Relaxed crystal structures

KP2N3F2 (P321), relaxed in r2SCAN:
{"group": "P321", "cell": {"a": 4.947, "c": 4.911}, "sites": [["K", "1b", 0, 0, 0.5], ["P", "2d", "1/3", "2/3", 0.0685], ["F", "2d", "1/3", "2/3", 0.4006], ["N", "3e", 0.3804, 0, 0]]}

KP2N3F2 (P31m), relaxed in r2SCAN:
{"group": "P31m", "cell": {"a": 4.993, "c": 5.026}, "sites": [["K", "1a", 0, 0, 0.588], ["P", "2b", "1/3", "2/3", 0.0731], ["F", "2b", "1/3", "2/3", 0.3968], ["N", "3c", 0.394, 0, -0.0058]]}

KP2N3F2 (Pmn21), relaxed in r2SCAN:
{"group": "Pmn2_1", "cell": {"a": 8.669, "b": 4.992, "c": 4.891}, "sites": [["K", "2a", 0, 0.5454, 0.336], ["P", "4b", 0.1659, 0.0613, -0.1439], ["N", "4b", 0.1935, 0.035, 0.1758], ["N", "2a", 0, 0.9687, 0.7561], ["F", "4b", 0.1634, 0.3849, 0.8157]]}

BaSi2O5 (Pmn21), no spin, relaxed in r2SCAN:
{"group": "Pmn2_1", "cell": {"a": 7.684, "b": 6.829, "c": 4.622}, "sites": [["Ba", "2a", 0, 0.4104, 0.336], ["Si", "4b", 0.2982, 0.1326, -0.0799], ["O", "4b", 0.1944, 0.06, 0.2103], ["O", "2a", 0, 0.8249, 0.5179], ["O", "4b", 0.2129, 0.3265, 0.7997]]}

KP2N3F2 (P-31m), relaxed in r2SCAN:
{"group": "P-31m", "cell": {"a": 4.997, "c": 10.747}, "sites": [["K", "1a", 0, 0, 0], ["K", "1b", 0, 0, 0.5], ["P", "4h", "1/3", "2/3", 0.2259], ["F", "4h", "1/3", "2/3", 0.3777], ["N", "6k", 0.3962, 0, 0.189]]}

KP2N3F2 (P-6), relaxed in r2SCAN:
{"group": "P-6", "cell": {"a": 7.14, "c": 8.332}, "sites": [["K", "1b", 0, 0, 0.5], ["K", "1c", "1/3", "2/3", 0], ["K", "1d", "1/3", "2/3", 0.5], ["P", "6l", 0.2514, 0.0724, 0.1664], ["N", "3j", 0.3687, 0.0989, 0], ["N", "6l", 0.1742, 0.2435, 0.2096], ["F", "6l", 0.4294, 0.1162, 0.2953]]}

K3P4N6F4(PF6) (R-3), relaxed in r2SCAN:
{"group": "R-3", "cell": {"a": 4.965, "c": 45.885}, "sites": [["K", "3a", 0, 0, 0], ["K", "6c", 0, 0, 0.1076], ["P", "3b", 0, 0, 0.5], ["P", "6c", 0, 0, 0.7274], ["P", "6c", 0, 0, 0.3793], ["F", "6c", 0, 0, 0.7627], ["F", "6c", 0, 0, 0.3438], ["N", "18f", 0.3828, -0.0003, 0.0534], ["F", "18f", 0.2813, 0.0364, 0.5204]]}

KP2N3F2 (Pnc2), relaxed in r2SCAN:
{"group": "Pnc2", "cell": {"a": 4.927, "b": 8.596, "c": 4.99}, "sites": [["K", "2b", 0.5, 0, 0.5], ["P", "4c", 0.0547, 0.168, -0.0031], ["F", "4c", 0.3858, 0.1746, 0.0008], ["N", "2a", 0, 0, 0.8805], ["N", "4c", -0.0281, 0.1941, 0.3008]]}
